Relaxed crystal structures

Ti3BeB4C (Amm2), relaxed in r2SCAN:
{"group": "Amm2", "cell": {"a": 3.23, "b": 9.1, "c": 5.266}, "sites": [["Ti", "2a", 0, 0, 0.66], ["Ti", "4d", 0, 0.331, 0.6623], ["Be", "2b", 0.5, 0, 0.0065], ["C", "2b", 0.5, 0, 0.3434], ["B", "4e", 0.5, 0.338, 0.9907], ["B", "4e", 0.5, 0.1733, 0.8218]]}

Ti2Be2C3 (R-3m), relaxed in r2SCAN:
{"group": "R-3m", "cell": {"a": 3.055, "c": 22.642}, "sites": [["Ti", "6c", 0, 0, 0.3885], ["Be", "6c", 0, 0, 0.1373], ["C", "3a", 0, 0, 0], ["C", "6c", 0, 0, 0.2206]]}

Ti3Be4C5 (R-3m), relaxed in r2SCAN:
{"group": "R-3m", "cell": {"a": 3.055, "c": 37.78}, "sites": [["Ti", "3b", 0, 0, 0.5], ["Ti", "6c", 0, 0, 0.3663], ["Be", "6c", 0, 0, 0.0823], ["Be", "6c", 0, 0, 0.2161], ["C", "3a", 0, 0, 0], ["C", "6c", 0, 0, 0.2656], ["C", "6c", 0, 0, 0.1324]]}

Ti6Be2C7 (R-3m), relaxed in r2SCAN:
{"group": "R-3m", "cell": {"a": 3.058, "c": 52.602}, "sites": [["Ti", "6c", 0, 0, 0.3096], ["Ti", "6c", 0, 0, 0.0711], ["Ti", "6c", 0, 0, 0.452], ["Be", "6c", 0, 0, 0.1793], ["C", "3a", 0, 0, 0], ["C", "6c", 0, 0, 0.3809], ["C", "6c", 0, 0, 0.2382], ["C", "6c", 0, 0, 0.1435]]}

Ti6Be2BC6 (R-3m), relaxed in PBEsol:
{"group": "R-3m", "cell": {"a": 3.039, "c": 53.066}, "sites": [["Ti", "6c", 0, 0, 0.3067], ["Ti", "6c", 0, 0, 0.0728], ["Ti", "6c", 0, 0, 0.4526], ["Be", "6c", 0, 0, 0.1792], ["B", "3a", 0, 0, 0], ["C", "6c", 0, 0, 0.3824], ["C", "6c", 0, 0, 0.2372], ["C", "6c", 0, 0, 0.1438]]}

Ti6Be2BC6 (R-3m), no spin, relaxed in r2SCAN:
{"group": "R-3m", "cell": {"a": 3.061, "c": 53.508}, "sites": [["Ti", "6c", 0, 0, 0.3066], ["Ti", "6c", 0, 0, 0.073], ["Ti", "6c", 0, 0, 0.4528], ["Be", "6c", 0, 0, 0.1791], ["B", "3a", 0, 0, 0], ["C", "6c", 0, 0, 0.3825], ["C", "6c", 0, 0, 0.2371], ["C", "6c", 0, 0, 0.1439]]}

Ti2Be2C3 (R-3m), relaxed in r2SCAN:
{"group": "R-3m", "cell": {"a": 3.056, "c": 45.172}, "sites": [["Ti", "6c", 0, 0, 0.3057], ["Ti", "6c", 0, 0, 0.0829], ["Be", "6c", 0, 0, 0.4576], ["Be", "6c", 0, 0, 0.1804], ["C", "3a", 0, 0, 0], ["C", "3b", 0, 0, 0.5], ["C", "6c", 0, 0, 0.3888], ["C", "6c", 0, 0, 0.2214]]}

Ti2Be2C3 (P-3m1), relaxed in r2SCAN:
{"group": "P-3m1", "cell": {"a": 3.058, "c": 22.552}, "sites": [["Ti", "2d", "1/3", "2/3", 0.0553], ["Ti", "2c", 0, 0, 0.1659], ["Ti", "2d", "1/3", "2/3", 0.7232], ["Be", "2d", "1/3", "2/3", 0.3597], ["Be", "2c", 0, 0, 0.4168], ["Be", "2d", "1/3", "2/3", 0.5281], ["C", "1a", 0, 0, 0], ["C", "2d", "1/3", "2/3", 0.8891], ["C", "2d", "1/3", "2/3", 0.2219], ["C", "2c", 0, 0, 0.335], ["C", "2d", "1/3", "2/3", 0.4446]]}

Ti2Be2C3 (P63/mmc), relaxed in r2SCAN:
{"group": "P6_3/mmc", "cell": {"a": 3.052, "c": 15.426}, "sites": [["Ti", "4e", 0, 0, 0.1623], ["Be", "4f", "1/3", "2/3", 0.9572], ["C", "4f", "1/3", "2/3", 0.0797], ["C", "2d", "1/3", "2/3", 0.75]]}
